Relaxed point defects in BaZrO3 (Pm-3m)

Each is one defect in a periodic cell, named by the atoms that it adds and removes. Nearby atoms may have rearranged, and its site needn't be the most stable one. Unless it was free, the lattice is the bulk crystal's, which may come from another functional.

One O vacancy (Ba12O35Zr12, charge +2), relaxed in r2SCAN:
59
Lattice="4.2051 8.4101 4.2051 4.2051 4.2051 -8.4101 -4.2051 8.4101 -4.2051" pbc="T T T"
O 1.919 12.677 -10.522
O 1.936 14.722 -8.46
O 2.263 6.304 -8.365
O -2.075 10.519 -8.404
O 2.106 10.513 -8.413
Ba 4.243 16.848 -8.351
Ba 0.004 12.55 -8.334
O 2.325 4.266 -6.307
Zr 1.923 6.301 -6.315
O 2.282 8.349 -6.305
O 6.09 8.349 -6.315
Zr -2.125 10.5 -6.297
O -0.003 10.454 -6.258
Zr 2.111 10.488 -6.306
Zr 6.273 10.486 -6.314
O 4.194 10.584 -6.301
O 2.09 12.606 -6.307
Zr 2.092 14.724 -6.319
O 4.206 14.719 -6.314
O 2.104 16.833 -6.309
O 4.218 18.847 -6.315
O 0.003 14.717 -6.243
O 2.272 6.314 -4.262
Ba 0.03 12.64 -4.262
Ba 4.168 12.587 -4.27
Ba 4.162 16.854 -4.253
Ba -0.027 4.179 -4.15
Ba 0.002 8.411 -4.207
O -2.263 10.506 -4.153
O 2.108 10.507 -4.199
O 6.311 10.512 -4.208
O 2.116 14.71 -4.213
Ba 4.22 8.473 -4.139
O 0.004 6.37 -2.164
O -2.085 4.214 -2.11
O 2.102 4.206 -2.105
Zr -2.109 6.333 -2.108
Zr 2.126 6.321 -2.118
O 2.125 8.426 -2.108
Zr -1.923 10.519 -2.099
O 0.013 10.513 -2.112
Zr 2.172 10.526 -2.095
Zr 6.344 10.539 -2.1
O 4.237 10.585 -2.102
O 2.1 12.615 -2.105
O -0.03 14.651 -2.116
Zr 2.034 14.703 -2.116
O 4.193 14.711 -2.09
O 2.089 16.804 -2.103
Ba -0.003 4.269 -0.083
Ba -0.015 16.759 -0.073
O 2.071 6.302 -0.011
Ba 0.045 8.378 0.041
Ba 4.207 8.41 -0.002
O 2.099 10.52 0.002
O 2.092 14.723 -0.012
O 4.204 10.508 2.04
O 2.098 8.397 2.097
Zr 2.115 10.507 2.109

One Zr vacancy (Ba12O36Zr11, charge -4), loosely relaxed in r2SCAN:
59
Lattice="4.2051 8.4101 4.2051 4.2051 4.2051 -8.4101 -4.2051 8.4101 -4.2051" pbc="T T T"
O 2.098 12.444 -10.515
Ba 0.161 12.772 -8.579
O 2.102 10.491 -8.401
O 2.099 14.711 -8.245
Zr -2.078 10.533 -6.35
Zr 2.063 6.328 -6.285
O 4.04 6.315 -6.306
O 2.063 8.422 -6.32
O 0.017 10.517 -6.346
Zr 2.109 10.511 -6.314
O 4.195 10.524 -6.305
O 2.124 12.6 -6.278
O 6.301 12.659 -6.309
Zr 2.08 14.694 -6.267
O 4.206 14.721 -6.272
O 2.091 16.82 -6.277
O 4.205 18.889 -6.289
Ba 4.371 8.251 -4.372
O -2.097 10.518 -4.373
O 2.069 6.304 -4.191
O 2.14 10.514 -4.222
O 6.286 10.536 -4.206
Ba 4.207 12.617 -4.208
O 2.126 14.735 -4.159
O 6.269 14.719 -4.207
Ba 4.207 16.817 -4.21
Ba -4.028 8.596 -4.03
Ba -0.165 8.566 -4.044
Ba -0.163 12.456 -4.04
O 2.086 4.218 -2.137
Zr -2.096 6.254 -2.098
O 0.013 6.292 -2.109
Zr 2.099 6.306 -2.098
O 4.192 6.301 -2.068
O 2.144 8.396 -2.095
O 0.168 10.502 -2.109
Zr 2.145 10.49 -2.128
O 4.253 10.535 -2.084
Zr 6.335 10.511 -2.13
O 2.132 12.615 -2.112
O 6.279 12.612 -2.099
Zr 2.077 14.716 -2.077
O 4.16 14.693 -2.122
O 0.002 14.751 -2.125
O 2.117 16.818 -2.138
Ba -0.161 8.567 -0.167
Ba -0.17 12.427 -0.175
O 2.106 6.328 -0.013
Ba 4.202 8.409 -0.002
O 2.143 10.508 -0.002
O 6.289 10.493 -0.049
Ba 4.203 12.611 -0.001
O 2.126 14.69 -0.002
Ba 0.165 4.047 0.165
O 2.112 4.373 2.102
Zr 2.097 6.359 2.094
Zr 2.103 10.512 2.1
O 4.206 10.507 2.062
O 2.111 12.569 2.101

One Zr vacancy (Ba12O36Zr11, charge -3, atomic moments summing to 0.9 μB), loosely relaxed in r2SCAN:
59
Lattice="4.2051 8.4101 4.2051 4.2051 4.2051 -8.4101 -4.2051 8.4101 -4.2051" pbc="T T T"
O 2.098 12.452 -10.514
Ba 0.151 12.749 -8.557
O 2.096 10.486 -8.403
O 2.097 14.718 -8.262
Zr -2.082 10.531 -6.354
Zr 2.059 6.326 -6.29
O 4.056 6.308 -6.305
O 2.068 8.417 -6.324
O 0.014 10.521 -6.336
Zr 2.108 10.511 -6.314
O 4.197 10.527 -6.302
O 2.13 12.605 -6.28
O 6.295 12.652 -6.313
Zr 2.084 14.696 -6.266
O 4.208 14.723 -6.282
O 2.086 16.821 -6.29
O 4.204 18.886 -6.294
Ba 4.356 8.274 -4.356
O -2.095 10.51 -4.356
O 2.08 6.307 -4.194
O 2.13 10.511 -4.22
O 6.291 10.537 -4.205
Ba 4.205 12.619 -4.195
O 2.116 14.745 -4.17
O 6.278 14.719 -4.209
Ba 4.197 16.814 -4.203
O 2.094 18.894 -4.244
Ba -0.146 8.543 -4.057
Ba -0.147 12.478 -4.058
Ba -4.046 8.572 -4.049
O 2.08 4.212 -2.132
Zr -2.093 6.256 -2.096
O 0.01 6.29 -2.113
Zr 2.099 6.306 -2.1
O 4.193 6.297 -2.075
O 2.141 8.4 -2.089
O 0.151 10.509 -2.109
Zr 2.148 10.492 -2.124
O 4.242 10.55 -2.092
Zr 6.334 10.511 -2.131
O 2.115 12.617 -2.113
O 6.298 12.611 -2.094
Zr 2.077 14.717 -2.079
O 4.169 14.679 -2.114
O 0.003 14.753 -2.121
O 2.123 16.816 -2.122
Ba -0.151 8.535 -0.153
Ba -0.16 12.453 -0.162
O 2.111 6.332 -0.01
Ba 4.217 8.415 -0.003
O 2.132 10.509 0
Ba 4.21 12.609 -0.011
O 2.121 14.69 -0.003
Ba 0.149 4.077 0.147
O 2.109 4.365 2.098
Zr 2.096 6.357 2.093
Zr 2.104 10.511 2.101
O 4.205 10.505 2.071
O 2.116 12.575 2.103

One interstitial Zr atom (Ba12O36Zr13, charge +4), loosely relaxed in r2SCAN:
61
Lattice="4.2051 8.4101 4.2051 4.2051 4.2051 -8.4101 -4.2051 8.4101 -4.2051" pbc="T T T"
O 1.836 12.555 -10.732
Zr 1.954 10.382 -10.356
O -0.065 10.463 -10.244
O 1.996 14.676 -8.477
Ba 4.175 8.389 -8.37
O 2.347 10.585 -8.434
Ba -0.028 12.637 -8.42
Ba 4.134 16.782 -8.426
Ba -0.043 8.388 -8.312
O 4.163 6.32 -6.473
O 4.202 14.759 -6.458
O 2.187 8.455 -6.389
O 0.033 10.525 -6.394
Zr 2.174 10.633 -6.38
O 2.128 12.655 -6.393
Zr 2.142 14.726 -6.352
O 2.038 16.805 -6.35
Zr 2.105 6.342 -6.279
Zr -2.137 10.525 -6.318
Zr 6.286 14.722 -6.286
O 4.229 10.498 -6.224
O -0.007 14.64 -6.151
O -0.218 6.66 -5.776
Ba -0.006 12.526 -4.267
Ba 4.226 12.543 -4.252
Ba 0.017 4.268 -4.17
O 2.29 6.351 -4.184
Zr -1.57 7.913 -4.198
Ba 4.387 8.448 -4.228
Ba 0.96 8.705 -4.194
O -1.786 10.076 -4.215
O 6.388 10.473 -4.225
O 2.23 10.757 -4.194
Ba 7.995 12.671 -4.187
O 2.304 14.693 -4.243
O 6.058 14.706 -4.154
O -0.338 6.721 -2.763
O -0.052 14.631 -2.423
Zr 1.974 14.602 -2.291
O -2.045 4.204 -2.093
Zr 2.218 6.317 -2.085
Zr -2.094 10.494 -2.115
O 4.226 10.531 -2.112
Zr 6.274 10.491 -2.068
O 6.213 12.648 -2.058
O 2.017 4.198 -2.038
O 2.242 8.429 -2.03
O 0.038 10.47 -2.034
Zr 2.191 10.595 -1.982
O 2.175 12.647 -1.975
O -0.012 2.089 -1.873
O 1.938 16.746 -1.936
O 1.817 6.325 -0.07
Ba 4.181 8.442 0.003
Ba 0.047 8.458 -0.042
O 2.226 10.542 0.05
O 1.511 14.751 -0.022
O 6.189 10.412 0.066
O 2.082 4.133 1.957
Zr 2.079 6.293 2.02
O 2.08 8.399 2.076

One interstitial Zr atom (Ba12O36Zr13, charge +3, atomic moments summing to 0.8 μB), loosely relaxed in r2SCAN:
61
Lattice="4.2051 8.4101 4.2051 4.2051 4.2051 -8.4101 -4.2051 8.4101 -4.2051" pbc="T T T"
O 1.85 12.552 -10.725
O 2.134 8.409 -10.473
Zr 1.969 10.416 -10.402
O -0.071 10.467 -10.235
O 2 14.671 -8.477
Ba 4.184 8.394 -8.363
O 2.34 10.591 -8.444
Ba -0.026 12.643 -8.419
Ba 4.12 16.764 -8.416
Ba -0.057 8.387 -8.324
O 4.161 6.322 -6.469
O 4.197 14.746 -6.451
O 2.17 8.462 -6.389
O 0.03 10.542 -6.413
Zr 2.17 10.62 -6.386
O 2.127 12.651 -6.394
Zr 2.095 6.353 -6.265
Zr -2.135 10.522 -6.316
Zr 2.132 14.722 -6.326
Zr 6.285 14.727 -6.272
O 2.036 16.806 -6.346
O 4.225 10.501 -6.228
O -0.016 14.638 -6.157
O -0.173 6.649 -5.801
Zr -1.508 7.858 -4.317
Ba 0.016 4.266 -4.158
O 2.306 6.372 -4.184
Ba 4.384 8.424 -4.244
O -1.812 10.11 -4.242
O 6.39 10.474 -4.222
O 2.236 10.757 -4.205
Ba -0.001 12.547 -4.249
Ba 4.218 12.561 -4.242
Ba 8.036 12.665 -4.165
O 2.283 14.688 -4.229
Ba 0.927 8.741 -4.139
O 6.065 14.708 -4.148
O -0.272 6.651 -2.73
O -0.07 14.62 -2.423
Zr 1.961 14.621 -2.22
Zr 2.188 6.318 -2.084
Zr -2.084 10.457 -2.137
O 4.228 10.52 -2.125
Zr 6.282 10.495 -2.062
O 6.209 12.654 -2.063
O 2.003 4.212 -2.049
O 2.248 8.429 -2.004
O 0.047 10.479 -2.027
Zr 2.203 10.603 -1.969
O 2.19 12.632 -2.013
O 1.899 16.793 -2.048
O -0.024 2.112 -1.872
O 1.819 6.324 -0.063
Ba 4.189 8.438 0.015
Ba 0.047 8.452 -0.029
O 6.173 10.46 0.049
O 1.512 14.661 -0.004
O 2.232 10.555 0.058
O 2.08 4.128 1.964
Zr 2.078 6.286 2.033
O 2.085 8.399 2.086

O in place of one Ba atom (Ba11O37Zr12, charge -2), loosely relaxed in r2SCAN:
60
Lattice="4.2051 8.4101 4.2051 4.2051 4.2051 -8.4101 -4.2051 8.4101 -4.2051" pbc="T T T"
O 2.099 8.422 -10.482
O 0.013 10.47 -10.369
Ba 0.017 8.415 -8.423
O 2.22 10.532 -8.41
Ba 0.011 12.637 -8.42
O 2.086 14.793 -8.418
O -2.005 8.425 -6.394
O 0.022 10.544 -6.417
O 4.227 14.744 -6.384
O 0.007 6.334 -6.278
Zr 2.124 6.265 -6.342
O 4.207 6.387 -6.258
O 2.121 8.423 -6.333
Zr -2.116 10.494 -6.292
Zr 2.113 10.523 -6.326
O 2.133 12.635 -6.309
O 0.007 14.734 -6.28
Zr 2.118 14.773 -6.319
O 4.243 10.539 -6.177
O 2.1 16.829 -6.174
O 2.06 4.248 -6.012
Ba 0.004 4.234 -4.189
O 2.111 6.432 -4.189
Ba -0.016 8.414 -4.221
Ba 4.142 8.379 -4.234
O 6.386 9.889 -4.207
O 2.02 10.493 -4.217
O -1.936 10.562 -4.232
O 6.501 11.373 -4.207
Ba -0.003 12.634 -4.21
Ba 4.117 12.691 -4.206
O 2.161 14.708 -4.204
O 6.197 14.715 -4.21
O 2.15 4.222 -2.152
Zr -2.129 10.525 -2.152
O 4.247 10.538 -2.25
O 2.136 12.636 -2.161
O 0.011 14.649 -2.223
O 0.026 2.22 -2.125
O 0.012 6.3 -2.128
Zr 2.096 6.316 -2.106
Zr -2.129 6.352 -2.136
Zr 2.125 10.537 -2.109
Zr 6.356 10.578 -2.094
Zr 2.08 14.773 -2.075
O -2 8.428 -2.038
O 2.127 8.435 -2.042
O 0.025 10.552 -2.031
Ba 0.004 4.209 -0.006
O 2.049 6.275 0.003
Ba -0.003 8.438 -0.019
Ba 4.236 8.437 -0.005
O 6.248 10.504 -0.016
O 2.207 10.627 -0.027
Ba 0.135 12.557 -0.004
O 2.16 14.632 -0.001
O 2.068 8.454 1.8
O 2.092 4.206 1.957
Zr 2.151 6.37 2.092
Zr 2.165 10.48 2.133

O in place of one Ba atom (Ba11O37Zr12, charge -4), loosely relaxed in r2SCAN:
60
Lattice="4.2051 8.4101 4.2051 4.2051 4.2051 -8.4101 -4.2051 8.4101 -4.2051" pbc="T T T"
Zr 2.02 10.524 -10.574
Ba 4.093 8.565 -8.405
O 2.112 10.522 -8.44
Ba -0.048 12.568 -8.413
Ba 4.135 12.657 -8.446
O 2.073 14.726 -8.403
Ba 4.141 16.734 -8.45
O 0.003 10.507 -6.543
Zr 2.149 6.224 -6.362
Zr 2.105 14.71 -6.373
O 4.188 14.72 -6.371
O 2.07 8.375 -6.272
Zr 2.015 10.493 -6.315
O 4.175 10.456 -6.307
Zr 6.3 10.522 -6.28
O 2.115 12.596 -6.301
O 6.181 12.588 -6.33
O -0.026 14.65 -6.301
O 2.038 16.79 -6.268
O 6.292 16.8 -6.301
O 4.175 18.821 -6.24
O 4.129 6.306 -5.986
Zr -2.216 10.434 -5.943
O 2.022 6.163 -4.175
Ba 0.084 8.201 -4.214
Ba 4.218 8.351 -4.241
O 6.206 10.32 -4.224
O -1.047 10.409 -4.212
O 2.071 10.507 -4.216
Ba 4.191 12.599 -4.207
Ba 0.054 12.68 -4.204
O 2.142 14.687 -4.203
O 6.137 14.777 -4.203
Ba 4.126 16.828 -4.179
Zr -2.226 10.44 -2.47
O 2.08 8.361 -2.16
O -0.021 14.603 -2.18
Zr 2.081 6.247 -2.084
O -0.026 6.265 -2.09
O -2.05 8.383 -2.089
Zr 2.027 10.486 -2.098
O 4.164 10.458 -2.091
Zr 6.293 10.507 -2.081
O 2.117 12.589 -2.138
O 6.172 12.578 -2.117
Zr 2.075 14.732 -2.073
O 4.182 14.703 -2.085
O 2.138 16.798 -2.146
O 2.065 4.142 -1.958
O -0.003 10.519 -1.89
O 0.832 2.049 -0.002
O 2.065 6.353 0.001
Ba 4.23 8.449 0.034
O 2.066 10.467 -0.005
O 6.267 10.507 -0.038
Ba 4.209 12.541 0.006
O 2.155 14.578 -0.011
O 4.146 10.514 1.783
O 2.054 4.153 1.956
Zr 2.145 10.473 2.141

O in place of one Ba atom (Ba11O37Zr12, charge -3, atomic moments summing to 0.9 μB), loosely relaxed in r2SCAN:
60
Lattice="4.2051 8.4101 4.2051 4.2051 4.2051 -8.4101 -4.2051 8.4101 -4.2051" pbc="T T T"
Zr 2.024 10.517 -10.562
O 2.157 12.586 -10.441
Ba 4.109 8.532 -8.403
O 2.121 10.48 -8.431
Ba -0.043 12.569 -8.417
Ba 4.155 12.626 -8.427
O 2.08 14.741 -8.42
Ba 4.158 16.764 -8.44
O -0.011 10.507 -6.528
Zr 2.1 14.708 -6.357
O 4.187 14.725 -6.351
Zr 2.136 6.231 -6.35
O 2.062 8.375 -6.259
Zr 2.029 10.487 -6.319
O 4.17 10.454 -6.298
Zr 6.304 10.52 -6.269
O 2.105 12.595 -6.328
O 6.174 12.587 -6.34
O -0.027 14.659 -6.309
O 2.037 16.791 -6.258
O 6.29 16.796 -6.321
O 4.172 18.817 -6.224
Zr -2.188 10.434 -6.136
O 4.146 6.326 -6.017
O 2.016 6.194 -4.181
Ba 0.055 8.23 -4.222
Ba 4.198 8.377 -4.222
O 6.209 10.337 -4.209
O -1.214 10.444 -4.222
O 2.023 10.514 -4.215
Ba 4.188 12.599 -4.199
Ba 0.04 12.689 -4.203
O 2.126 14.666 -4.214
O 6.218 14.782 -4.205
Ba 4.16 16.805 -4.195
Zr -2.195 10.445 -2.294
O 2.07 8.368 -2.155
O -0.022 14.612 -2.187
O 2.154 16.79 -2.197
O -0.028 6.265 -2.09
Zr 2.072 6.254 -2.089
Zr 2.033 10.49 -2.098
O 4.162 10.464 -2.094
Zr 6.295 10.509 -2.092
O 2.105 12.59 -2.125
O 6.182 12.578 -2.087
Zr 2.069 14.726 -2.077
O 4.187 14.696 -2.107
O 2.063 4.147 -1.99
O -0.02 10.513 -1.912
O 0.996 1.941 -0.003
O 2.062 6.334 0.002
Ba 4.201 8.431 0.011
O 2.054 10.467 -0.007
O 6.266 10.509 -0.005
Ba 4.185 12.557 -0.01
O 2.165 14.608 -0.01
O 4.156 10.524 1.81
O 2.05 4.157 1.976
Zr 2.137 10.47 2.129

O in place of one Zr atom (Ba12O37Zr11, charge -2), loosely relaxed in r2SCAN:
60
Lattice="4.2051 8.4101 4.2051 4.2051 4.2051 -8.4101 -4.2051 8.4101 -4.2051" pbc="T T T"
O 0.044 10.753 -10.616
Zr 2.104 10.429 -10.472
O 1.85 13.957 -9.792
O -1.963 10.461 -8.49
O 2.4 14.402 -8.487
Ba -0.01 8.422 -8.392
O 1.956 10.503 -8.416
Ba -0.049 12.615 -8.435
Ba 4.272 4.372 -8.306
Ba 4.372 8.233 -8.199
O 4.204 10.644 -6.461
O 2.224 16.779 -6.482
O 6.141 16.857 -6.373
Zr 2.011 6.335 -6.281
O 3.934 6.316 -6.286
O 2.089 8.453 -6.323
Zr -2.101 10.524 -6.329
Zr 2.109 10.522 -6.316
O 4.166 14.615 -6.277
O 6.232 8.576 -6.235
O 0.005 10.467 -6.24
O 1.974 12.612 -6.243
Zr 2.066 14.669 -6.225
O -2.191 10.477 -4.381
Ba 4.269 8.349 -4.344
O 6.304 14.753 -4.25
O 1.859 6.352 -4.196
O -1.969 6.479 -4.167
O 2.323 10.489 -4.235
O 6.212 10.648 -4.217
Ba 4.215 12.622 -4.191
O 1.925 14.743 -4.24
Ba -0.074 8.605 -4.082
Ba -0.148 12.479 -4.087
O 4.219 6.391 -2.364
O 0.226 10.638 -2.265
O 4.103 14.851 -2.321
O -0.024 2.262 -2.232
O 2.186 4.233 -2.185
Zr 6.329 10.516 -2.154
O 1.97 16.834 -2.204
Zr 2.092 6.314 -2.121
O 2.083 8.398 -2.082
Zr 2.155 10.512 -2.128
O 6.133 12.623 -2.074
O 2.264 12.663 -2.069
O -0.015 6.239 -1.963
O 4.288 10.399 -2
O 0.016 14.649 -1.991
Zr 2.082 14.758 -2.048
O -1.773 8.477 -1.862
Ba -0.122 12.423 -0.214
O 2.265 6.317 -0.03
Ba 0.153 8.382 0.004
Ba 4.198 8.446 -0.008
O 2.06 10.542 -0.006
Ba 4.215 12.609 -0.014
Zr 2.129 6.322 2.116
O 2.225 8.481 2.063
Zr 2.101 10.522 2.098

O in place of one Zr atom (Ba12O37Zr11, charge -4), loosely relaxed in r2SCAN:
60
Lattice="4.2051 8.4101 4.2051 4.2051 4.2051 -8.4101 -4.2051 8.4101 -4.2051" pbc="T T T"
O -0.038 10.492 -10.387
O 1.619 12.556 -10.386
Ba 4.029 16.714 -8.527
O 2.013 6.48 -8.414
O 2.222 10.428 -8.421
Ba -0.01 12.747 -8.398
Ba 4.156 12.82 -8.354
O 2.058 14.808 -8.217
O 0.02 10.432 -6.492
O 6.111 16.822 -6.497
O 6.205 8.638 -6.389
O 1.977 12.623 -6.361
Zr 2.085 6.333 -6.3
O 4.017 6.294 -6.339
Zr -2.093 10.559 -6.335
Zr 2.117 10.552 -6.338
Zr 6.305 10.59 -6.302
Zr 2.033 14.724 -6.268
O 4.198 14.659 -6.293
Zr 6.304 14.774 -6.297
O -0.056 6.488 -6.244
O 2.185 8.469 -6.219
O 4.19 10.722 -6.226
O 6.416 12.715 -6.171
O 2.132 16.839 -6.143
Ba 4.363 8.272 -4.362
O -2.014 10.408 -4.391
Ba 0.014 8.552 -4.336
O 2.086 6.244 -4.187
O -2.194 6.461 -4.203
O 6.387 10.486 -4.201
O 2.024 10.628 -4.237
Ba 4.168 12.641 -4.193
O 2.174 14.619 -4.15
Ba 4.177 16.831 -4.232
Ba -4.106 8.595 -4.134
Ba -0.162 12.475 -4.022
O 1.988 16.852 -2.288
O -1.163 8.145 -2.155
O 1.948 8.4 -2.216
O 4.231 10.415 -2.214
O 6.16 12.643 -2.217
O -0.005 14.691 -2.196
O 0.031 5.86 -2.131
Zr -2.088 6.269 -2.104
Zr 2.028 6.313 -2.082
Zr 2.092 10.489 -2.134
Zr 6.32 10.526 -2.121
Zr 2.075 14.738 -2.088
O -0.012 2.285 -2.044
O 2.315 4.231 -2.007
O 4.153 6.437 -2.007
O 0.18 10.726 -2.005
O 2.27 12.655 -1.999
O 6.172 10.688 -0.052
O 1.998 6.522 -0.003
Ba 4.195 8.433 -0.019
O 2.216 10.403 0.011
Ba 4.193 12.611 -0.021
Ba 0.145 4.093 0.142

O in place of one Zr atom (Ba12O37Zr11, charge -1, atomic moments summing to 0.9 μB), loosely relaxed in r2SCAN:
60
Lattice="4.2051 8.4101 4.2051 4.2051 4.2051 -8.4101 -4.2051 8.4101 -4.2051" pbc="T T T"
O 0.047 10.706 -10.582
Zr 2.105 10.382 -10.479
O 2.176 12.848 -10.284
O 2.07 14.205 -10.016
O 2.17 14.442 -8.648
Ba 0.001 8.419 -8.359
O 2.016 10.54 -8.435
Ba -0.063 12.603 -8.406
Ba 4.258 4.335 -8.329
Ba 4.382 8.214 -8.202
O 2.201 16.77 -6.481
O 4.204 10.619 -6.413
O 4.159 14.65 -6.366
O 6.191 16.849 -6.366
Zr 2.039 6.321 -6.282
O 2.119 8.444 -6.326
Zr -2.105 10.51 -6.316
O 0.01 10.483 -6.287
Zr 2.112 10.53 -6.32
O 2.035 12.636 -6.333
O 4.004 6.231 -6.226
O 6.254 8.56 -6.23
Zr 2.068 14.679 -6.173
O -2.147 10.456 -4.362
Ba 4.258 8.353 -4.306
O 2.192 18.876 -4.284
O 1.916 6.338 -4.197
O -2.018 6.489 -4.157
O 2.23 10.531 -4.235
O 6.254 10.635 -4.219
Ba 4.221 12.599 -4.183
O 2.004 14.729 -4.219
O 6.282 14.749 -4.233
Ba -0.049 8.555 -4.115
Ba -0.164 12.438 -4.042
O 4.226 6.362 -2.308
O 2.134 4.227 -2.163
O 0.196 10.547 -2.159
Zr 6.334 10.504 -2.151
O 4.135 14.816 -2.222
O 2.02 16.82 -2.212
Zr 2.102 6.315 -2.112
O 2.126 8.402 -2.091
O 4.281 10.422 -2.053
Zr 2.154 10.509 -2.116
O 6.162 12.612 -2.087
O 2.218 12.654 -2.064
O -0.027 6.359 -2.013
O 0.018 14.685 -2.029
Zr 2.082 14.745 -2.026
Ba -0.095 12.468 -0.172
O 2.211 6.317 -0.026
Ba 0.101 8.381 0.006
Ba 4.191 8.435 0.002
O 2.114 10.533 0
Ba 4.229 12.591 -0.011
O 4.18 10.619 2.018
Zr 2.123 6.314 2.114
O 2.174 8.477 2.066
Zr 2.104 10.502 2.097

O in place of one Zr atom (Ba12O37Zr11, charge -3, atomic moments summing to 0.9 μB), loosely relaxed in r2SCAN:
60
Lattice="4.2051 8.4101 4.2051 4.2051 4.2051 -8.4101 -4.2051 8.4101 -4.2051" pbc="T T T"
O 0.004 10.585 -10.429
O 1.544 12.75 -10.424
Ba 4 16.636 -8.58
O 2.031 6.451 -8.425
O 2.171 10.544 -8.449
Ba -0.024 12.724 -8.349
Ba 4.207 12.751 -8.332
O 2.06 14.756 -8.22
O 6.139 16.837 -6.461
O 6.238 8.606 -6.356
O 0.02 10.446 -6.442
Zr 2.084 6.316 -6.304
O 4.028 6.261 -6.339
O 2.175 8.455 -6.271
Zr -2.095 10.531 -6.326
Zr 2.124 10.538 -6.338
Zr 6.307 10.561 -6.303
O 4.196 10.691 -6.261
O 2.001 12.616 -6.298
Zr 2.055 14.713 -6.271
O 4.206 14.65 -6.29
Zr 6.303 14.741 -6.305
O -0.052 6.464 -6.25
O 6.402 12.705 -6.21
O 2.181 16.841 -6.177
Ba 4.352 8.253 -4.362
O -2.051 10.416 -4.385
O 2.017 2.256 -4.265
Ba 0.028 8.525 -4.307
O 2.087 6.264 -4.186
O -2.149 6.516 -4.172
O 6.373 10.501 -4.205
O 2.076 10.592 -4.237
Ba 4.173 12.624 -4.185
Ba 4.174 16.819 -4.2
O 2.159 14.634 -4.134
Ba -0.158 12.461 -4.05
O 2 16.841 -2.284
O 2 8.4 -2.187
O 4.25 10.404 -2.186
O 6.149 12.635 -2.202
O -0.018 2.262 -2.073
O -0.017 6.073 -2.138
Zr -2.111 6.196 -2.119
Zr 2.059 6.327 -2.076
O -1.328 8.412 -2.117
Zr 2.113 10.491 -2.127
Zr 6.317 10.524 -2.125
O 0.176 10.648 -2.068
O 0.001 14.702 -2.149
Zr 2.078 14.73 -2.078
O 2.218 4.235 -2.035
O 4.165 6.414 -2.013
O 2.238 12.644 -1.991
Ba 0.042 0.126 0.014
O 2.033 6.476 0
Ba 4.199 8.427 -0.023
O 2.193 10.429 0.01
Ba 4.217 12.611 -0.03
Ba 0.191 4.048 0.181

O in place of one Zr atom (Ba12O37Zr11, charge +1, atomic moments summing to 0.8 μB), loosely relaxed in r2SCAN:
60
Lattice="4.2051 8.4101 4.2051 4.2051 4.2051 -8.4101 -4.2051 8.4101 -4.2051" pbc="T T T"
Zr 2.106 10.379 -10.482
O 0.041 10.648 -10.485
O 2.083 12.867 -10.255
O 2.067 14.215 -10.017
O 2.066 14.483 -8.672
Ba 4.202 4.271 -8.374
Ba 0.016 8.431 -8.371
O 2.096 10.522 -8.424
Ba -0.077 12.6 -8.383
Ba 4.284 8.324 -8.29
O 2.151 16.779 -6.459
O 4.1 6.285 -6.376
Zr -2.125 10.539 -6.412
O 0.035 14.723 -6.424
O 4.169 14.709 -6.433
Zr 1.991 6.323 -6.292
O -0.021 6.358 -6.305
O 2.097 8.429 -6.309
O -2.103 8.454 -6.264
O -0.013 10.546 -6.338
Zr 2.103 10.541 -6.309
O 4.202 10.582 -6.328
O 2.103 12.646 -6.335
Zr 2.088 14.692 -6.142
Ba 4.23 8.372 -4.3
O -2.102 10.351 -4.299
O 2.073 6.287 -4.214
O -2.099 6.468 -4.156
O 6.335 10.548 -4.231
O 2.148 10.55 -4.224
Ba 4.223 12.578 -4.194
O 2.123 14.796 -4.179
O 6.249 14.755 -4.214
O 2.109 18.88 -4.248
Ba -0.014 8.511 -4.124
Ba -0.134 12.455 -4.063
Zr 6.34 10.498 -2.175
O -0.015 2.14 -2.113
O 2.076 4.21 -2.093
Zr 2.113 6.335 -2.115
O -0.022 6.427 -2.107
O 2.19 8.409 -2.123
O 0.175 10.489 -2.093
Zr 2.15 10.503 -2.108
O 4.28 10.505 -2.125
O 6.264 12.623 -2.12
O 2.161 12.66 -2.051
O 0.021 14.733 -2.115
Zr 2.054 14.725 -2.016
Ba -0.112 12.467 -0.157
O 2.138 6.371 -0.037
Ba 0.074 8.389 0.012
Ba 4.17 8.43 -0.012
O 2.184 10.517 0.003
Ba 4.206 12.585 -0.029
O 2.061 4.317 2.044
Zr 2.102 6.305 2.078
O 2.118 8.446 2.101
Zr 2.092 10.492 2.086
O 2.078 12.632 2.07

Ba in place of one O atom (Ba13O35Zr12, charge +2), loosely relaxed in r2SCAN:
60
Lattice="4.2051 8.4101 4.2051 4.2051 4.2051 -8.4101 -4.2051 8.4101 -4.2051" pbc="T T T"
O 2.105 8.418 -10.465
O 0.009 10.518 -10.523
O 1.912 14.675 -8.496
O -2.025 10.504 -8.352
O 2.064 10.543 -8.384
Ba 4.214 12.591 -8.394
O 2.299 6.239 -8.332
Ba -0.025 12.391 -7.808
Ba 4.228 5.273 -6.262
Zr 1.826 6.431 -6.319
O -0.1 6.469 -6.278
O 1.901 8.481 -6.305
O 4.192 10.418 -6.327
O 2.142 12.62 -6.283
O 6.241 12.618 -6.345
Zr 2.109 14.745 -6.318
O 4.199 14.747 -6.341
Zr 6.285 14.745 -6.321
O 2.105 16.829 -6.346
Zr -2.183 10.471 -6.233
Zr 2.122 10.48 -6.244
O 0.004 14.677 -6.221
O -0.058 10.53 -6.074
O 2.345 6.239 -4.299
Ba -0.044 8.431 -4.184
Ba 4.233 8.445 -4.177
O 2.226 10.536 -4.182
O 6.323 10.528 -4.239
Ba 4.22 12.583 -4.232
Ba 0.072 12.693 -4.178
O 2.145 14.731 -4.24
Ba 4.144 16.895 -4.235
O -2.397 10.415 -4.073
O -0.009 14.735 -2.266
O 0.017 6.269 -2.236
Zr -2.096 6.346 -2.096
Zr 2.092 6.317 -2.123
O -1.869 8.41 -2.09
O 2.092 8.4 -2.148
Zr 2.208 10.51 -2.092
Zr -1.788 10.648 -2.089
Zr 6.333 10.557 -2.108
O 0.14 10.663 -2.145
O 2.202 12.624 -2.129
O 6.113 12.608 -2.101
O -1.905 12.686 -2.139
Zr 2.08 14.673 -2.144
O 2.058 16.821 -2.11
O 2.059 4.182 -2.03
O 4.249 10.47 -2.034
Ba 4.216 8.413 -0.089
Ba -0.034 4.24 -0.041
O 2.01 6.349 -0.049
O 2.106 10.542 0.012
Ba 4.203 12.579 0.033
Ba 0.056 12.69 0.048
O 2.004 14.702 -0.026
Zr 2.05 6.281 2.035
O 4.171 10.471 2.024
Ba 4.127 8.179 3.663
